Relaxed structures: amorphous Hf59Al41 oxynitride with 25% N

A learned potential made each cell by melting and quenching, and DFT then relaxed it at 0 K.

A cell of the glass, with its volume free (Al16Hf23N16O46), relaxed in r2SCAN+rVV10:
101
Lattice="10.6403 0 0 0 10.6403 0 0 0 10.6403" pbc="T T T"
O 2.775 5.995 0.26
Al 3.646 4.434 0.398
Al 9.078 5.152 0.79
O 5.901 6.79 0.806
O 8.044 0.849 0.869
Hf 4.48 10.096 1.046
O 3.965 1.378 1.216
O 10.1 2.266 1.269
O 1.546 10.136 1.393
Hf 10.221 0.284 1.454
N 8.675 6.832 1.511
Hf 2.382 7.655 1.534
Al 7.104 7.942 1.547
N 4.83 3.993 1.748
N 5.987 9.427 2.226
O 9.488 4.495 2.367
Hf 5.71 5.578 2.57
O 9.114 9.778 2.604
N 2.148 3.645 2.8
N 1.012 7.016 2.819
O 3.35 9.163 2.763
Hf 7.277 0.335 2.896
Hf 3.883 2.546 2.865
N 3.977 6.617 2.908
Hf 0.166 3.07 3.123
Al 2.003 10.404 3.225
O 0.527 0.912 3.271
Hf 9.76 6.417 3.328
O 6.737 7.321 3.314
O 6.016 1.815 3.39
Al 4.827 8.272 3.404
Hf 2.321 5.582 3.782
O 8.717 1.47 3.924
O 3.209 0.841 3.966
O 0.409 4.998 4.143
O 6.615 4.671 4.272
O 1.132 9.534 4.524
O 9.189 8.002 4.554
O 7.542 9.925 4.639
Hf 9.713 10.135 4.62
Al 6.241 2.992 4.696
Al 7.156 8.207 4.843
O 4.464 2.971 4.987
O 5.3 8.311 5.116
O 10.385 2.923 5.246
O 9.158 5.677 5.396
O 2.867 7.281 5.429
Al 8.853 2.121 5.583
O 2.357 4.779 5.672
Hf 3.757 1.038 5.967
N 7.275 2.843 6.244
Hf 0.282 4.66 6.154
Hf 1.647 8.597 6.232
Al 3.714 3.932 6.335
O 9.338 0.663 6.367
Hf 7.48 5.042 6.428
N 7.432 7.253 6.413
Al 9.436 7.384 6.372
O 10.211 9.077 6.43
O 5.077 5.118 6.543
Hf 4.515 7.038 6.577
O 0.513 6.708 6.725
O 3.176 9.876 6.749
N 5.412 0.727 7.079
N 2.87 2.475 7.074
O 9.222 4.381 7.431
Al 6.723 1.8 7.789
Hf 9.599 10.166 8.092
O 1.076 4.445 8.162
O 3.146 6.516 8.196
N 5.282 8.024 8.264
O 1.504 8.578 8.28
O 7.57 9.753 8.309
O 0.811 0.524 8.351
Hf 7.369 7.688 8.369
Hf 4.673 10.012 8.388
O 7.094 5.539 8.476
N 9.443 7.801 8.488
Hf 1.719 2.323 8.706
Hf 1.178 6.576 8.849
O 8.091 1.362 9.007
Al 10.065 4.317 8.952
O 5.805 2.736 9.085
O 3.116 0.655 9.352
O 10.333 2.689 9.458
Al 6.471 4.305 9.597
Hf 4.431 6.963 9.831
Hf 1.603 9.828 9.837
O 4.902 4.987 9.89
Al 7.392 10.507 10.036
N 5.577 0.202 10.075
Al 4.454 1.804 10.063
O 3.071 3.063 10.081
N 10.221 5.702 10.091
N 10.106 10.003 10.223
Al 8.868 2.25 10.472
Hf 9.611 7.869 10.539
N 3.525 8.73 10.495
O 7.997 3.903 10.56
O 1.025 7.873 10.588
O 7.617 8.739 10.612

A cell of the glass, with its volume free (Al15Hf23N15O46), relaxed in r2SCAN+rVV10:
99
Lattice="10.6824 0 0 0 10.6824 0 0 0 10.6824" pbc="T T T"
O 2.873 9.65 0.281
Hf 8.651 10.119 0.332
O 6.932 0.281 0.529
Hf 1.447 4.857 0.603
O 3.341 3.738 0.687
N 10.341 5.883 0.742
O 4.488 1.606 1.014
Hf 5.142 4.896 1.203
O 2.129 6.789 1.215
Al 8.552 5.723 1.523
N 1.63 0.783 1.606
Hf 0.052 7.846 1.63
O 4.161 8.408 2.041
Hf 5.802 0.387 2.131
O 6.791 5.684 2.14
Al 2.86 9.921 2.073
N 9.533 9.734 2.22
Hf 2.987 2.232 2.339
O 1.284 3.82 2.391
O 8.838 7.282 2.411
O 9.716 2.058 2.534
N 4.208 5.934 2.764
Al 2.901 7.287 2.79
O 6.705 9.22 2.8
N 1.582 8.76 2.87
Hf 0.089 0.547 2.966
O 9.174 4.815 2.995
Al 10.348 3.53 3.141
Hf 5.824 7.366 3.069
N 3.922 0.273 3.197
O 6.656 1.754 3.191
O 4.268 3.388 3.592
Hf 8.548 9.026 3.911
O 1.793 1.636 4.024
Al 8.911 6.182 4.106
O 7.467 7.215 4.438
O 2.459 6.939 4.58
Al 1.126 8.202 4.553
Hf 5.944 2.732 4.727
Hf 3.922 5.244 4.717
N 10.139 7.499 4.727
O 10.066 10.456 4.814
O 10.497 3.175 4.903
N 5.053 7.454 5.019
Hf 3.329 0.391 5.201
O 5.819 4.702 5.302
O 7.134 9.962 5.325
Al 1.45 2.703 5.396
O 2.467 4.099 5.636
O 1.785 9.359 5.734
O 4.736 1.684 5.773
N 8.61 5.259 5.778
Al 5.773 8.965 5.881
O 7.629 2.212 5.972
Hf 6.694 6.332 6.296
N 1.939 1.334 6.533
Hf 9.237 3.439 6.543
N 4.247 9.777 6.491
Al 7.51 0.536 6.572
Hf 10.066 6.466 6.634
Hf 3.319 7.85 6.579
Hf 0.211 10.658 6.64
O 3.856 5.88 6.834
O 0.27 4.542 7.146
O 1.45 6.862 7.067
O 8.368 7.559 7.074
O 8.907 10.414 7.216
O 10.182 1.842 7.421
N 5.831 8.004 7.527
Hf 2.266 4.918 7.618
O 0.025 8.928 7.814
O 6.493 0.347 7.943
Al 2.709 1.789 8.103
Al 8.904 8.903 8.053
O 6.676 5.478 8.173
Hf 4.96 10.051 8.457
O 3.211 3.405 8.612
O 8.71 3.657 8.689
O 10.002 6.42 8.73
O 2.966 8.314 8.679
O 4.027 1.083 9.059
O 1.376 1.404 9.15
Hf 0.949 7.574 9.096
Al 10.343 2.191 9.191
Al 7.121 4.233 9.326
Hf 6.535 7.295 9.291
O 2.086 5.868 9.495
O 8.113 8.645 9.606
Al 9.673 5.036 9.796
O 0.249 3.732 9.972
Al 4.289 2.569 10.147
O 5.364 8.852 10.054
N 9.812 0.797 10.244
O 5.81 3.499 10.207
Hf 1.092 0.01 10.524
O 7.987 5.299 10.506
N 5.124 6.315 10.534
Hf 3.717 7.798 10.628
N 0.183 8.78 10.564

A cell of the glass, with its volume free (Al17Hf22N15O47), relaxed in r2SCAN+rVV10:
101
Lattice="10.6897 0 0 0 10.6897 0 0 0 10.6897" pbc="T T T"
Hf 1.939 1.407 0.001
O 10.545 6.648 0.026
Hf 5.457 9.027 0.032
N 1.787 3.362 0.18
O 4.331 4.754 0.523
O 0.109 0.765 0.664
O 3.716 9.144 0.798
O 5.51 0.898 0.915
O 5.95 7.149 0.95
Al 7.623 3.631 1.115
N 9.346 4.102 1.182
Al 7.322 0.639 1.415
O 6.781 9.582 1.485
O 2.633 0.574 1.722
O 2.691 7.066 1.679
N 8.597 7.379 1.658
O 0.909 9.006 1.757
O 0.938 5.326 1.935
Al 4.248 1.17 2.1
O 7.392 2.223 2.223
Al 4.783 4.407 2.226
Al 7.083 6.451 2.19
Hf 10.641 7.198 2.156
O 8.809 0.049 2.318
N 6.608 4.67 2.314
Hf 0.116 0.186 2.626
Hf 2.729 8.964 2.726
O 4.343 2.792 2.812
Hf 10.284 4.093 2.952
Al 2.321 5.815 3.042
Hf 8 9.011 3.03
N 0.227 2.116 3.227
O 4.133 5.644 3.346
O 4.475 0.258 3.564
Al 7.185 3.317 3.613
O 6.714 7.265 3.73
O 9.917 8.866 3.722
O 1.702 7.353 3.855
N 10.117 6.107 3.999
O 1.914 4.398 4.145
O 4.279 8.398 4.05
O 1.598 10.014 4.143
O 8.672 3.96 4.225
Al 5.059 6.811 4.345
Al 1.204 2.712 4.596
N 7.029 9.79 4.688
Al 5.174 9.84 4.786
Hf 4.326 2.005 4.929
N 6.421 2.682 5.118
Hf 0.106 7.719 5.175
N 2.421 1.786 5.478
Al 1.909 0.097 5.707
Hf 9.46 5.105 5.754
O 4.061 3.84 5.898
O 5.691 6.124 5.886
N 0.229 3.591 5.956
O 8.87 7.215 6.07
Hf 7.139 8.265 6.051
N 5.057 0.485 6.167
Hf 2.175 4.693 6.262
Hf 7.155 1.123 6.359
O 0.414 0.332 6.614
Hf 5.907 4.134 6.616
O 0.542 6.151 6.55
O 3.041 6.375 6.828
N 5.257 8.472 6.766
O 7.852 4.718 6.99
O 2.683 9.852 7.049
O 8.885 2.051 7.127
O 0.064 8.618 7.192
O 7.846 9.837 7.207
Al 4.45 9.975 7.431
Hf 0.326 2.17 7.489
Al 4.573 6.887 7.458
N 6.45 2.431 7.864
O 2.012 3.575 7.941
Al 9.256 9.279 8.014
Al 1.129 9.985 8.113
O 4.987 5.056 8.347
Hf 0.282 6.901 8.487
Hf 8.305 3.514 8.58
O 9.957 5.129 8.664
O 1.667 0.869 8.825
O 10.085 10.444 8.946
O 9.088 7.875 9.033
O 5.211 10.334 9.077
O 1.518 8.547 9.253
N 10.029 2.666 9.385
N 4.602 7.439 9.414
O 1.938 5.846 9.52
Hf 5.805 1.592 9.617
Hf 3.113 4.041 9.563
O 3.92 2.182 9.821
O 7.69 5.775 9.985
Al 9.599 0.996 10.069
Hf 5.74 5.76 10.145
O 6.825 3.403 10.247
O 7.844 0.877 10.401
Hf 2.759 7.516 10.404
Hf 0.101 4.447 10.499
Al 8.806 6.997 10.537

A cell of the glass, with its volume free (Al16Hf23N16O46), relaxed in r2SCAN+rVV10:
101
Lattice="10.751 0 0 0 10.751 0 0 0 10.751" pbc="T T T"
Hf 10.178 6.707 0.004
O 9.075 3.013 0.222
N 0.765 1.809 0.31
Hf 2.173 5.506 0.332
O 8.739 0.298 0.57
Al 7.352 2.942 0.681
Al 4.973 7.261 0.706
O 3.941 8.773 0.654
O 8.438 6.674 0.838
O 9.884 8.797 0.82
O 0.134 4.865 0.878
N 1.256 7.304 1.003
Hf 2.724 2.293 1.096
Al 8.191 9.444 1.085
Al 4.006 10.504 1.126
O 6.691 4.457 1.187
O 3.968 5.889 1.185
Hf 9.853 1.569 1.581
O 2.256 4.185 1.959
O 5.99 7.476 2.125
N 2.808 0.663 2.289
O 7.883 2.228 2.277
O 4.484 2.837 2.262
Hf 7.396 5.874 2.301
Al 0.494 4.292 2.547
Hf 0.513 8.731 2.585
O 5.184 10.29 2.597
O 7.798 9.445 2.854
N 10.381 10.681 2.936
O 0.351 2.585 2.999
Hf 4.109 4.789 3.025
O 8.958 4.712 3.18
Al 6.163 8.882 3.205
Hf 4.615 1.327 3.525
Hf 1.313 0.864 3.791
N 6.016 4.823 3.84
O 0.67 5.434 3.83
O 3.215 6.523 3.833
Hf 7.611 3.188 4.01
N 10.206 7.911 4.018
N 1.842 9.396 4.169
O 7.762 6.849 4.253
Hf 8.948 10.268 4.468
O 3.181 3.995 4.586
O 6.108 1.948 4.705
Hf 9.623 5.998 4.741
O 3.144 1.371 4.791
O 5.556 8.251 4.792
O 8.62 1.592 4.876
Hf 3.333 8.147 5.015
Hf 2.076 5.378 5.384
Hf 6.278 6.087 5.383
Al 0.536 8.65 5.378
O 7.105 10.372 5.46
O 8.003 4.5 5.685
O 0.721 1.018 5.762
Al 7.288 1.324 6.208
O 0.177 4.904 6.168
O 4.334 6.428 6.181
N 1.725 7.449 6.165
N 9.934 9.593 6.246
O 3.951 9.805 6.205
Hf 2.594 0.55 6.53
Hf 5.865 9.423 6.74
O 9.326 6.699 6.783
O 6.437 2.627 7.199
Al 10.321 0.527 7.338
Al 7.395 4.061 7.355
O 6.431 5.547 7.412
O 8.518 0.988 7.454
O 2.545 5.096 7.466
Al 9.31 8.347 7.494
Al 9.906 5.18 7.564
O 7.598 8.622 7.826
O 1.399 10.382 7.847
N 3.109 1.873 7.927
O 5.955 0.223 8.005
Hf 1.331 6.868 8.145
O 5.181 8.091 8.062
Hf 4.578 6.079 8.227
O 0.329 2.073 8.342
O 8.851 4.025 8.309
Al 2.891 3.628 8.357
O 4.57 4.041 8.822
Hf 5.161 1.966 8.864
N 10.453 7.973 8.983
N 0.194 5.406 9.118
O 9.868 10.667 9.08
Al 6.56 8.116 9.244
Hf 7.787 0.312 9.401
Hf 1.776 0.893 9.411
N 2.859 6.938 9.473
Hf 10.6 3.385 9.788
O 2.152 3.712 9.973
O 5.762 6.711 9.989
Al 10.578 9.451 10.04
N 6.677 1.884 10.141
N 7.053 9.34 10.431
O 1.531 9.795 10.436
N 3.735 1.061 10.478
Al 2.406 8.296 10.671

A cell of the glass, with its volume free (Al16Hf23N16O46), relaxed in r2SCAN+rVV10:
101
Lattice="10.5761 0 0 0 10.5761 0 0 0 10.5761" pbc="T T T"
N 3.498 1.478 0.027
O 0.428 7.835 0.151
Hf 9.987 9.797 0.279
N 10.285 4.712 0.361
O 4.578 6.27 0.512
Hf 10.216 2.439 0.63
N 7.402 5.518 0.626
Al 5.276 1.219 0.717
Al 2.914 3.126 0.701
O 3.062 8.518 0.728
Al 3.1 10.39 0.907
Al 5.556 4.927 1.1
O 8.692 8.231 1.12
O 6.252 7.934 1.41
Hf 10.209 6.485 1.541
Al 4.534 7.731 1.5
O 4.775 10.268 1.558
O 8.511 2.867 1.735
N 10.188 0.644 1.807
N 1.41 2.822 1.864
O 3.859 4.02 1.94
O 1.539 6.107 2.13
O 7.389 10.467 2.068
Al 7.924 4.509 2.174
O 5.454 1.971 2.368
Al 7.435 8.722 2.46
O 2.331 10.297 2.506
O 6.24 4.549 2.725
Hf 2.075 8.219 2.817
O 0.064 7.985 2.858
Hf 1.109 1.142 3.142
Hf 8.538 1.189 3.069
O 9.12 5.422 3.104
N 3.846 7.405 3.18
Al 4.952 3.477 3.317
Hf 1.999 4.43 3.281
Hf 5.455 0.271 3.614
O 6.025 8.896 3.828
O 8.391 8.32 3.927
O 8.547 2.892 4.329
O 10.105 0.702 4.409
O 3.642 4.271 4.417
O 1.582 2.625 4.469
O 0.707 5.383 4.577
N 7.266 0.463 4.669
O 1.475 8.953 4.662
Hf 10.197 7.703 4.788
O 5.529 2.747 4.853
Hf 4.925 7.485 4.911
Hf 9.507 4.525 5.146
O 4.199 0.309 5.162
Al 7.546 9.195 5.275
O 5.466 5.688 5.581
Hf 7.27 2.209 5.843
O 9.083 6.391 6.033
Al 9.873 0.223 6.112
Al 1.478 2.334 6.186
O 7.749 4.258 6.238
N 9.377 9.045 6.226
Hf 4.503 3.958 6.291
N 6.502 8.053 6.328
O 3.68 8.081 6.355
O 0.016 3.365 6.52
O 0.978 7.363 6.493
Hf 1.977 9.335 6.649
Al 4.479 0.916 6.846
N 0.939 0.701 6.92
O 3.131 2.368 6.919
Hf 7.013 6.092 6.979
N 8.534 1.067 7.08
O 5.62 2.359 7.328
O 3.157 5.134 7.332
O 6.042 10.543 7.301
Al 1.901 6.316 7.543
Hf 9.81 7.738 7.814
Hf 5.123 8.822 7.808
O 5.686 4.655 7.945
N 3.449 10.273 7.925
Hf 9.729 2.31 8.163
O 0.495 5.714 8.436
O 0.909 8.865 8.397
N 8.265 6.597 8.623
O 5.641 7.018 8.7
Hf 7.567 0.197 8.819
Hf 2.158 1.025 8.941
N 8.106 3.278 8.887
O 2.823 7.154 8.892
Al 6.241 3.082 8.957
Hf 4.245 5.55 9.196
O 8.734 9.031 9.223
N 0.88 2.677 9.364
O 6.214 9.328 9.537
Al 1.014 4.52 9.639
Hf 8.638 4.972 9.744
N 9.402 0.9 9.803
O 6.349 1.471 9.905
Al 1.885 8.337 9.863
O 2.683 4.496 10.118
O 5.269 3.901 10.238
Hf 7.244 7.701 10.172
O 1.553 10.219 10.376
